Relaxed structures: R3m NiS(11-20) on P21/m HfS3(001)

7 cells of NiS(11-20) on 6 of HfS3(001), with [1-105] along [010]; the film is strained by −3.4% and −4.8% in the plane and +3.7% along its normal. The learned potential PET-MAD placed the film on the substrate, for up to three pairs of terminations. DFT then relaxed up to 6 Å on each side of the interface, with the rest of the substrate held and the rest of the film rigid, and the same atoms of each slab alone.

The interface (36 Hf, 63 Ni and 171 S atoms), relaxed in r2SCAN+rVV10:
270
Lattice="7.1818 0 0 0 15.2871 0 0 0 53.76" pbc="T T F"
S 0.893 1.917 6.879
S 4.484 1.917 6.879
S 0.899 4.937 6.869
S 4.49 4.937 6.869
S 0.893 7.013 6.879
S 4.484 7.013 6.879
S 0.899 10.032 6.869
S 4.49 10.032 6.869
S 0.893 12.108 6.879
S 4.484 12.108 6.879
S 0.899 15.128 6.869
S 4.49 15.128 6.869
Hf 2.691 0.877 8.428
Hf 6.282 0.877 8.428
Hf 2.691 5.973 8.428
Hf 6.282 5.973 8.428
Hf 2.691 11.069 8.428
Hf 6.282 11.069 8.428
S 2.692 3.425 9.329
S 6.283 3.425 9.329
S 2.692 8.521 9.329
S 6.283 8.521 9.329
S 2.692 13.617 9.329
S 6.283 13.617 9.329
S 0.897 0.874 10.277
S 4.488 0.874 10.277
S 0.897 5.97 10.277
S 4.488 5.97 10.277
S 0.897 11.066 10.277
S 4.488 11.066 10.277
Hf 0.898 3.424 11.174
Hf 4.489 3.424 11.174
Hf 0.898 8.519 11.174
Hf 4.489 8.519 11.174
Hf 0.898 13.615 11.174
Hf 4.489 13.615 11.174
S 2.693 2.38 12.719
S 6.284 2.38 12.719
S 2.693 4.452 12.735
S 6.284 4.452 12.735
S 2.693 7.475 12.719
S 6.284 7.475 12.719
S 2.693 9.548 12.735
S 6.284 9.548 12.735
S 2.693 12.571 12.719
S 6.284 12.571 12.719
S 2.693 14.644 12.735
S 6.284 14.644 12.735
S 0.898 1.025 15.777
S 4.489 1.025 15.777
S 0.898 3.098 15.792
S 4.489 3.098 15.792
S 0.898 6.12 15.777
S 4.489 6.12 15.777
S 0.898 8.193 15.792
S 4.489 8.193 15.792
S 0.898 11.216 15.777
S 4.489 11.216 15.777
S 0.898 13.289 15.792
S 4.489 13.289 15.792
Hf 2.693 2.054 17.338
Hf 6.284 2.054 17.338
Hf 2.693 7.149 17.338
Hf 6.284 7.149 17.338
Hf 2.693 12.245 17.338
Hf 6.284 12.245 17.338
S 2.693 4.603 18.239
S 6.284 4.603 18.239
S 2.693 9.698 18.239
S 6.284 9.698 18.239
S 2.693 14.794 18.239
S 6.284 14.794 18.239
S 0.898 2.053 19.191
S 4.489 2.053 19.191
S 0.898 7.149 19.191
S 4.489 7.149 19.191
S 0.898 12.245 19.191
S 4.489 12.245 19.191
Hf 0.898 4.602 20.092
Hf 4.489 4.602 20.092
Hf 0.898 9.698 20.092
Hf 4.489 9.698 20.092
Hf 0.898 14.793 20.092
Hf 4.489 14.793 20.092
S 2.693 3.558 21.638
S 6.284 3.558 21.638
S 2.693 8.654 21.638
S 6.284 8.654 21.638
S 2.693 13.75 21.638
S 6.284 13.75 21.638
S 2.693 0.535 21.653
S 6.284 0.535 21.653
S 2.693 5.631 21.653
S 6.284 5.631 21.653
S 2.693 10.727 21.653
S 6.284 10.727 21.653
S 0.898 2.203 24.695
S 4.489 2.203 24.695
S 0.898 4.276 24.711
S 4.489 4.276 24.711
S 0.898 7.299 24.695
S 4.489 7.299 24.695
S 0.898 9.372 24.711
S 4.489 9.372 24.711
S 0.898 12.395 24.695
S 4.489 12.395 24.695
S 0.898 14.468 24.711
S 4.489 14.468 24.711
Hf 2.693 3.232 26.256
Hf 6.284 3.232 26.256
Hf 2.693 8.328 26.256
Hf 6.284 8.328 26.256
Hf 2.693 13.424 26.256
Hf 6.284 13.424 26.256
S 2.692 0.681 27.157
S 6.284 0.689 27.156
S 2.695 5.784 27.161
S 6.283 5.776 27.16
S 2.692 10.876 27.156
S 6.283 10.876 27.159
S 0.895 3.234 28.113
S 4.491 3.233 28.113
S 0.9 8.327 28.112
S 4.486 8.327 28.112
S 0.898 13.423 28.113
S 4.488 13.424 28.113
Hf 0.897 0.688 29.013
Hf 4.488 0.682 29.012
Hf 0.902 5.783 29.016
Hf 4.484 5.776 29.018
Hf 0.892 10.868 29.014
Hf 4.491 10.881 29.013
S 2.682 1.745 30.525
S 6.265 6.84 30.508
S 2.665 11.922 30.535
S 6.303 14.929 30.536
S 6.258 1.719 30.588
S 2.704 4.733 30.566
S 6.313 4.764 30.599
S 2.676 6.811 30.622
S 2.718 9.843 30.55
S 6.289 9.832 30.593
S 6.274 11.913 30.59
S 2.709 14.954 30.619
S 0.622 0.671 33.652
S 2.647 2.87 33.672
S 4.694 5.052 33.658
S 6.757 7.248 33.678
S 1.614 9.436 33.68
S 3.703 11.604 33.674
S 5.721 13.801 33.687
Ni 2.786 0.736 34.135
Ni 4.822 2.916 34.126
Ni 6.873 5.105 34.127
Ni 1.757 7.294 34.12
Ni 3.802 9.473 34.142
Ni 5.874 11.665 34.135
Ni 0.723 13.834 34.143
S 4.64 1.097 35.281
S 6.688 3.277 35.266
S 1.558 5.464 35.258
S 3.612 7.648 35.284
S 5.673 9.835 35.268
S 0.541 12.017 35.297
S 2.591 14.198 35.277
Ni 1.273 2.079 35.407
Ni 3.322 4.264 35.406
Ni 5.376 6.446 35.413
Ni 0.253 8.632 35.416
Ni 2.304 10.818 35.421
Ni 4.359 13 35.418
Ni 6.406 15.189 35.412
Ni 2.779 0.66 36.679
Ni 4.831 2.846 36.678
Ni 6.881 5.024 36.674
Ni 1.752 7.204 36.676
Ni 3.809 9.399 36.684
Ni 5.86 11.576 36.683
Ni 0.732 13.772 36.685
S 0.614 0.71 37.008
S 2.665 2.891 37.003
S 4.716 5.071 37.006
S 6.769 7.255 37.005
S 1.645 9.435 37.011
S 3.695 11.625 37.011
S 5.75 13.808 37.01
S 5.22 1.766 38.611
S 0.091 3.949 38.609
S 2.143 6.131 38.609
S 4.195 8.316 38.612
S 6.248 10.499 38.611
S 1.117 12.685 38.614
S 3.169 14.868 38.611
Ni 0.205 1.712 38.965
Ni 2.257 3.896 38.965
Ni 4.309 6.079 38.965
Ni 6.361 8.263 38.965
Ni 1.231 10.447 38.965
Ni 3.283 12.631 38.965
Ni 5.335 14.815 38.965
Ni 3.833 0.95 40.262
S 2.032 2.108 40.263
Ni 5.885 3.134 40.262
S 4.083 4.292 40.263
Ni 0.755 5.318 40.262
S 6.136 6.476 40.263
Ni 2.807 7.502 40.262
S 1.006 8.659 40.263
Ni 4.859 9.686 40.262
S 3.058 10.843 40.263
Ni 6.911 11.87 40.262
S 5.11 13.027 40.263
Ni 1.781 14.053 40.262
S 7.161 15.211 40.263
Ni 0.206 1.713 41.562
Ni 2.258 3.897 41.562
Ni 4.31 6.08 41.562
Ni 6.362 8.264 41.562
Ni 1.232 10.448 41.562
Ni 3.284 12.632 41.562
Ni 5.336 14.816 41.562
S 5.23 1.77 41.923
S 0.1 3.954 41.923
S 2.152 6.138 41.923
S 4.204 8.321 41.923
S 6.256 10.505 41.923
S 1.126 12.689 41.923
S 3.178 14.873 41.923
S 0.589 0.676 43.536
S 2.641 2.86 43.536
S 4.693 5.044 43.536
S 6.745 7.228 43.536
S 1.615 9.412 43.536
S 3.667 11.596 43.536
S 5.719 13.78 43.536
Ni 2.756 0.628 43.843
Ni 4.808 2.812 43.843
Ni 6.86 4.996 43.843
Ni 1.73 7.18 43.843
Ni 3.782 9.364 43.843
Ni 5.834 11.548 43.843
Ni 0.704 13.732 43.843
S 4.634 1.048 45.224
Ni 1.253 2.021 45.173
S 6.686 3.232 45.224
Ni 3.305 4.205 45.173
S 1.557 5.416 45.224
Ni 5.357 6.388 45.173
S 3.608 7.6 45.224
Ni 0.227 8.572 45.173
S 5.66 9.784 45.224
Ni 2.279 10.756 45.173
S 0.53 11.968 45.224
Ni 4.331 12.94 45.173
S 2.582 14.152 45.224
Ni 6.383 15.124 45.173
Ni 2.796 0.683 46.379
Ni 4.848 2.867 46.379
Ni 6.9 5.051 46.379
Ni 1.77 7.235 46.379
Ni 3.822 9.418 46.379
Ni 5.874 11.602 46.379
Ni 0.744 13.786 46.379
S 0.637 0.619 46.925
S 2.689 2.803 46.925
S 4.741 4.987 46.925
S 6.793 7.171 46.925
S 1.663 9.355 46.925
S 3.715 11.539 46.925
S 5.767 13.722 46.925

The strained slab of R3m NiS(11-20) alone (63 Ni and 63 S atoms), relaxed in r2SCAN+rVV10:
126
Lattice="7.1818 0 0 0 15.2871 0 0 0 26.88" pbc="T T F"
S 0.616 0.697 6.824
S 2.667 2.883 6.825
S 4.722 5.064 6.821
S 6.768 7.249 6.824
S 1.64 9.429 6.822
S 3.689 11.615 6.825
S 5.743 13.799 6.825
Ni 2.78 0.758 7.331
Ni 4.83 2.941 7.33
Ni 6.883 5.126 7.329
Ni 1.748 7.305 7.329
Ni 3.801 9.49 7.329
Ni 5.852 11.672 7.331
Ni 0.725 13.858 7.331
S 4.638 1.12 8.476
S 6.689 3.302 8.471
S 1.557 5.486 8.477
S 3.607 7.666 8.47
S 5.658 9.85 8.476
S 0.529 12.035 8.474
S 2.584 14.222 8.473
Ni 1.272 2.104 8.588
Ni 3.324 4.29 8.588
Ni 5.374 6.471 8.587
Ni 0.245 8.657 8.588
Ni 2.296 10.838 8.588
Ni 4.349 13.024 8.588
Ni 6.402 15.208 8.589
Ni 2.772 0.692 9.872
Ni 4.825 2.876 9.872
Ni 6.876 5.058 9.871
Ni 1.745 7.242 9.872
Ni 3.796 9.423 9.871
Ni 5.848 11.608 9.872
Ni 0.719 13.793 9.872
S 0.609 0.735 10.186
S 2.66 2.919 10.185
S 4.713 5.103 10.186
S 6.763 7.286 10.185
S 1.633 9.47 10.187
S 3.684 11.654 10.185
S 5.738 13.837 10.186
S 5.217 1.797 11.798
S 0.088 3.981 11.798
S 2.139 6.165 11.798
S 4.191 8.348 11.798
S 6.243 10.533 11.798
S 1.114 12.716 11.798
S 3.166 14.901 11.798
Ni 0.202 1.744 12.151
Ni 2.254 3.928 12.151
Ni 4.306 6.112 12.151
Ni 6.358 8.296 12.151
Ni 1.228 10.48 12.151
Ni 3.28 12.664 12.151
Ni 5.332 14.848 12.151
Ni 3.83 0.983 13.448
S 2.029 2.14 13.449
Ni 5.883 3.167 13.448
S 4.081 4.324 13.449
Ni 0.753 5.351 13.448
S 6.133 6.508 13.449
Ni 2.805 7.534 13.448
S 1.003 8.692 13.449
Ni 4.856 9.718 13.448
S 3.055 10.876 13.449
Ni 6.908 11.902 13.448
S 5.107 13.06 13.449
Ni 1.779 14.086 13.448
S 7.159 15.244 13.449
Ni 0.204 1.745 14.748
Ni 2.256 3.929 14.748
Ni 4.308 6.113 14.748
Ni 6.36 8.297 14.748
Ni 1.23 10.481 14.748
Ni 3.282 12.665 14.748
Ni 5.333 14.849 14.748
S 5.228 1.802 15.109
S 0.098 3.986 15.109
S 2.15 6.17 15.109
S 4.202 8.354 15.109
S 6.253 10.538 15.109
S 1.124 12.722 15.109
S 3.176 14.906 15.109
S 0.587 0.709 16.721
S 2.639 2.893 16.721
S 4.691 5.077 16.721
S 6.742 7.261 16.721
S 1.613 9.444 16.721
S 3.665 11.628 16.721
S 5.716 13.812 16.721
Ni 2.754 0.661 17.029
Ni 4.806 2.845 17.029
Ni 6.857 5.029 17.029
Ni 1.728 7.213 17.029
Ni 3.78 9.396 17.029
Ni 5.832 11.58 17.029
Ni 0.702 13.764 17.029
S 4.632 1.081 18.41
Ni 1.251 2.053 18.359
S 6.684 3.265 18.41
Ni 3.303 4.237 18.359
S 1.554 5.449 18.41
Ni 5.355 6.421 18.359
S 3.606 7.633 18.41
Ni 0.225 8.605 18.359
S 5.658 9.817 18.41
Ni 2.277 10.789 18.359
S 0.528 12.001 18.41
Ni 4.329 12.973 18.359
S 2.58 14.184 18.41
Ni 6.38 15.157 18.359
Ni 2.793 0.716 19.565
Ni 4.845 2.9 19.565
Ni 6.897 5.083 19.565
Ni 1.767 7.267 19.565
Ni 3.819 9.451 19.565
Ni 5.871 11.635 19.565
Ni 0.741 13.819 19.565
S 0.635 0.652 20.111
S 2.687 2.836 20.111
S 4.739 5.02 20.111
S 6.79 7.204 20.111
S 1.661 9.387 20.111
S 3.712 11.571 20.111
S 5.764 13.755 20.111

The interface (36 Hf, 63 Ni and 171 S atoms), relaxed in r2SCAN+rVV10:
270
Lattice="7.1818 0 0 0 15.2871 0 0 0 53.76" pbc="T T F"
S 0.893 1.917 6.865
S 4.484 1.917 6.865
S 0.899 4.937 6.856
S 4.49 4.937 6.856
S 0.893 7.013 6.865
S 4.484 7.013 6.865
S 0.899 10.032 6.856
S 4.49 10.032 6.856
S 0.893 12.108 6.865
S 4.484 12.108 6.865
S 0.899 15.128 6.856
S 4.49 15.128 6.856
Hf 2.691 0.877 8.415
Hf 6.282 0.877 8.415
Hf 2.691 5.973 8.415
Hf 6.282 5.973 8.415
Hf 2.691 11.069 8.415
Hf 6.282 11.069 8.415
S 2.692 3.425 9.315
S 6.283 3.425 9.315
S 2.692 8.521 9.315
S 6.283 8.521 9.315
S 2.692 13.617 9.315
S 6.283 13.617 9.315
S 0.897 0.874 10.263
S 4.488 0.874 10.263
S 0.897 5.97 10.263
S 4.488 5.97 10.263
S 0.897 11.066 10.263
S 4.488 11.066 10.263
Hf 0.898 3.424 11.16
Hf 4.489 3.424 11.16
Hf 0.898 8.519 11.16
Hf 4.489 8.519 11.16
Hf 0.898 13.615 11.16
Hf 4.489 13.615 11.16
S 2.693 2.38 12.705
S 6.284 2.38 12.705
S 2.693 4.452 12.721
S 6.284 4.452 12.721
S 2.693 7.475 12.705
S 6.284 7.475 12.705
S 2.693 9.548 12.721
S 6.284 9.548 12.721
S 2.693 12.571 12.705
S 6.284 12.571 12.705
S 2.693 14.644 12.721
S 6.284 14.644 12.721
S 0.898 1.025 15.763
S 4.489 1.025 15.763
S 0.898 3.098 15.779
S 4.489 3.098 15.779
S 0.898 6.12 15.763
S 4.489 6.12 15.763
S 0.898 8.193 15.779
S 4.489 8.193 15.779
S 0.898 11.216 15.763
S 4.489 11.216 15.763
S 0.898 13.289 15.779
S 4.489 13.289 15.779
Hf 2.693 2.054 17.324
Hf 6.284 2.054 17.324
Hf 2.693 7.149 17.324
Hf 6.284 7.149 17.324
Hf 2.693 12.245 17.324
Hf 6.284 12.245 17.324
S 2.693 4.603 18.225
S 6.284 4.603 18.225
S 2.693 9.698 18.225
S 6.284 9.698 18.225
S 2.693 14.794 18.225
S 6.284 14.794 18.225
S 0.898 2.053 19.177
S 4.489 2.053 19.177
S 0.898 7.149 19.177
S 4.489 7.149 19.177
S 0.898 12.245 19.177
S 4.489 12.245 19.177
Hf 0.898 4.602 20.079
Hf 4.489 4.602 20.079
Hf 0.898 9.698 20.079
Hf 4.489 9.698 20.079
Hf 0.898 14.793 20.079
Hf 4.489 14.793 20.079
S 2.693 0.535 21.64
S 6.284 0.535 21.64
S 2.693 3.558 21.624
S 6.284 3.558 21.624
S 2.693 5.631 21.64
S 6.284 5.631 21.64
S 2.693 8.654 21.624
S 6.284 8.654 21.624
S 2.693 10.727 21.64
S 6.284 10.727 21.64
S 2.693 13.75 21.624
S 6.284 13.75 21.624
S 0.898 2.203 24.682
S 4.489 2.203 24.682
S 0.898 4.276 24.697
S 4.489 4.276 24.697
S 0.898 7.299 24.682
S 4.489 7.299 24.682
S 0.898 9.372 24.697
S 4.489 9.372 24.697
S 0.898 12.395 24.682
S 4.489 12.395 24.682
S 0.898 14.468 24.697
S 4.489 14.468 24.697
Hf 2.693 3.232 26.243
Hf 6.284 3.232 26.243
Hf 2.693 8.328 26.243
Hf 6.284 8.328 26.243
Hf 2.693 13.424 26.243
Hf 6.284 13.424 26.243
S 2.696 0.691 27.135
S 6.283 0.678 27.135
S 2.697 5.777 27.145
S 6.297 10.87 27.137
S 6.27 5.8 27.156
S 2.696 10.883 27.15
S 0.898 3.234 28.097
S 4.487 3.239 28.1
S 0.885 8.321 28.103
S 4.498 8.322 28.1
S 0.904 13.412 28.103
S 4.486 13.409 28.102
Hf 0.9 0.675 28.994
Hf 4.491 0.68 28.998
Hf 0.905 5.778 28.982
Hf 4.484 5.803 29.031
Hf 0.904 10.884 29.006
Hf 4.51 10.861 28.988
S 2.722 9.717 30.436
S 2.71 14.863 30.445
S 6.276 1.72 30.511
S 2.733 4.714 30.503
S 6.323 4.729 30.494
S 2.604 6.791 30.529
S 6.328 9.81 30.469
S 6.253 11.894 30.526
S 2.668 1.648 30.622
S 6.306 14.926 30.561
S 2.704 11.766 30.834
S 6.118 6.785 30.916
Ni 5.525 7.364 33.131
Ni 2.372 11.829 33.178
S 4.73 0.956 33.443
S 1.584 5.431 33.445
S 3.469 7.615 33.447
S 6.792 3.218 33.456
S 5.679 9.513 33.464
S 0.302 11.922 33.456
S 2.656 13.932 33.521
Ni 1.665 3.403 34.029
Ni 3.665 5.597 33.984
Ni 0.552 9.895 33.999
Ni 6.79 1.204 34.074
Ni 4.709 14.195 34.075
S 2.665 10.336 34.892
S 5.768 5.953 34.958
S 1.684 1.457 35.093
S 3.748 3.679 35.104
S 6.787 14.559 35.132
S 0.747 8.106 35.206
S 4.815 12.389 35.233
Ni 3.965 1.483 35.482
Ni 6.022 3.771 35.483
Ni 0.875 5.924 35.483
Ni 2.936 8.142 35.534
Ni 5.041 10.23 35.468
Ni 1.939 14.586 35.504
Ni 7.009 12.38 35.573
S 5.778 1.943 36.739
S 4.751 8.495 36.724
S 1.689 12.825 36.741
Ni 0.352 0.729 36.815
Ni 2.378 2.902 36.793
S 0.625 4.138 36.777
Ni 4.443 5.114 36.77
S 2.688 6.316 36.791
Ni 6.5 7.298 36.772
Ni 1.394 9.493 36.84
Ni 3.421 11.616 36.776
S 3.72 15.028 36.836
S 6.798 10.649 36.898
Ni 5.48 13.819 36.871
Ni 3.939 1.536 38.069
Ni 5.962 3.702 38.065
Ni 0.837 5.896 38.072
Ni 2.914 8.075 38.092
Ni 4.944 10.235 38.072
Ni 7.042 12.453 38.11
Ni 1.871 14.599 38.075
S 1.769 1.558 38.431
S 3.797 3.763 38.414
S 5.852 5.945 38.403
S 0.745 8.11 38.447
S 2.789 10.308 38.434
S 6.889 14.689 38.446
S 4.855 12.463 38.466
S 4.342 0.485 40.019
S 6.394 2.669 40.019
S 1.264 4.853 40.019
S 3.316 7.037 40.019
S 5.368 9.221 40.019
S 0.238 11.405 40.019
S 2.29 13.588 40.019
Ni 6.5 0.43 40.382
Ni 1.37 2.614 40.382
Ni 3.422 4.798 40.382
Ni 5.473 6.982 40.382
Ni 0.344 9.166 40.382
Ni 2.396 11.35 40.382
Ni 4.448 13.534 40.382
S 1.144 0.826 41.68
Ni 4.998 1.853 41.679
S 3.196 3.01 41.68
Ni 7.05 4.036 41.679
S 5.248 5.194 41.68
Ni 1.92 6.22 41.679
S 0.118 7.378 41.68
Ni 3.972 8.404 41.679
S 2.17 9.562 41.68
Ni 6.024 10.588 41.679
S 4.222 11.746 41.68
Ni 0.894 12.772 41.679
S 6.274 13.93 41.68
Ni 2.946 14.956 41.679
Ni 6.502 0.444 42.959
Ni 1.373 2.627 42.959
Ni 3.424 4.811 42.959
Ni 5.476 6.995 42.959
Ni 0.346 9.179 42.959
Ni 2.399 11.363 42.959
Ni 4.45 13.547 42.959
S 4.287 0.453 43.322
S 6.339 2.637 43.322
S 1.21 4.821 43.322
S 3.261 7.005 43.322
S 5.314 9.189 43.322
S 0.184 11.373 43.322
S 2.236 13.557 43.322
S 1.981 1.999 44.996
S 4.033 4.183 44.996
S 6.085 6.367 44.996
S 0.955 8.55 44.996
S 3.007 10.734 44.996
S 5.059 12.918 44.996
S 7.111 15.102 44.996
Ni 3.688 0.85 45.386
Ni 5.74 3.034 45.386
Ni 0.61 5.217 45.386
Ni 2.662 7.401 45.386
Ni 4.714 9.585 45.386
Ni 6.766 11.769 45.386
Ni 1.636 13.953 45.386
Ni 0.231 1.571 46.134
Ni 2.283 3.755 46.134
Ni 4.335 5.938 46.134
Ni 6.386 8.122 46.134
Ni 1.257 10.306 46.134
Ni 3.308 12.49 46.134
Ni 5.36 14.674 46.134
S 5.29 1.48 46.906
S 0.16 3.664 46.906
S 2.212 5.848 46.906
S 4.263 8.031 46.906
S 6.315 10.215 46.906
S 1.186 12.399 46.906
S 3.237 14.583 46.906

The strained slab of R3m NiS(11-20) alone (63 Ni and 63 S atoms), relaxed in r2SCAN+rVV10:
126
Lattice="7.1818 0 0 0 15.2871 0 0 0 26.88" pbc="T T F"
S 4.754 1.075 6.682
S 6.806 3.259 6.683
S 1.677 5.443 6.682
S 3.728 7.627 6.683
S 5.78 9.81 6.683
S 0.65 11.994 6.683
S 2.703 14.178 6.683
Ni 6.785 1.26 7.352
Ni 1.655 3.445 7.353
Ni 3.708 5.628 7.352
Ni 5.759 7.811 7.352
Ni 0.629 9.996 7.353
Ni 2.681 12.179 7.351
Ni 4.733 14.364 7.353
S 1.68 1.504 8.429
S 3.732 3.688 8.429
S 5.784 5.872 8.429
S 0.654 8.055 8.429
S 2.706 10.239 8.429
S 4.758 12.423 8.429
S 6.81 14.607 8.429
Ni 3.984 1.516 8.777
Ni 6.036 3.7 8.777
Ni 0.906 5.883 8.777
Ni 2.958 8.067 8.777
Ni 5.01 10.251 8.777
Ni 7.062 12.435 8.777
Ni 1.932 14.619 8.777
Ni 0.35 0.725 10.128
S 5.776 1.93 10.079
Ni 2.402 2.908 10.128
S 0.646 4.114 10.08
Ni 4.454 5.092 10.128
S 2.698 6.297 10.08
Ni 6.506 7.276 10.128
S 4.75 8.481 10.08
Ni 1.376 9.46 10.128
S 6.802 10.665 10.08
Ni 3.428 11.644 10.128
S 1.672 12.849 10.08
Ni 5.48 13.828 10.128
S 3.724 15.033 10.08
Ni 3.933 1.508 11.375
Ni 5.985 3.692 11.375
Ni 0.855 5.876 11.375
Ni 2.907 8.06 11.375
Ni 4.959 10.244 11.375
Ni 7.011 12.428 11.375
Ni 1.881 14.611 11.375
S 1.763 1.557 11.743
S 3.815 3.741 11.743
S 5.867 5.924 11.743
S 0.737 8.108 11.743
S 2.789 10.292 11.743
S 4.841 12.476 11.743
S 6.893 14.66 11.743
S 4.338 0.482 13.322
S 6.39 2.665 13.322
S 1.26 4.849 13.322
S 3.312 7.033 13.322
S 5.364 9.217 13.322
S 0.234 11.401 13.322
S 2.286 13.585 13.322
Ni 6.495 0.427 13.685
Ni 1.366 2.61 13.685
Ni 3.417 4.794 13.685
Ni 5.469 6.978 13.685
Ni 0.34 9.162 13.685
Ni 2.392 11.346 13.685
Ni 4.444 13.53 13.685
S 1.14 0.823 14.983
Ni 4.994 1.849 14.982
S 3.192 3.007 14.983
Ni 7.046 4.033 14.982
S 5.244 5.19 14.983
Ni 1.916 6.217 14.982
S 0.114 7.374 14.983
Ni 3.968 8.4 14.982
S 2.166 9.558 14.983
Ni 6.02 10.584 14.982
S 4.218 11.742 14.983
Ni 0.89 12.768 14.982
S 6.27 13.926 14.983
Ni 2.942 14.952 14.982
Ni 6.498 0.44 16.261
Ni 1.368 2.624 16.261
Ni 3.42 4.808 16.261
Ni 5.472 6.991 16.261
Ni 0.342 9.175 16.261
Ni 2.394 11.359 16.261
Ni 4.446 13.543 16.261
S 4.283 0.45 16.625
S 6.335 2.634 16.625
S 1.206 4.817 16.625
S 3.257 7.001 16.625
S 5.309 9.185 16.625
S 0.179 11.369 16.625
S 2.232 13.553 16.625
S 1.977 1.995 18.299
S 4.029 4.179 18.299
S 6.081 6.363 18.299
S 0.951 8.547 18.299
S 3.003 10.731 18.299
S 5.055 12.915 18.299
S 7.107 15.098 18.299
Ni 3.684 0.846 18.688
Ni 5.736 3.03 18.688
Ni 0.606 5.214 18.688
Ni 2.658 7.397 18.688
Ni 4.71 9.581 18.688
Ni 6.762 11.765 18.688
Ni 1.632 13.949 18.688
Ni 0.227 1.567 19.436
Ni 2.278 3.751 19.436
Ni 4.33 5.935 19.436
Ni 6.382 8.119 19.436
Ni 1.252 10.303 19.436
Ni 3.304 12.486 19.436
Ni 5.356 14.67 19.436
S 5.285 1.476 20.208
S 0.156 3.66 20.208
S 2.208 5.844 20.208
S 4.259 8.028 20.208
S 6.311 10.212 20.208
S 1.181 12.395 20.208
S 3.233 14.579 20.208
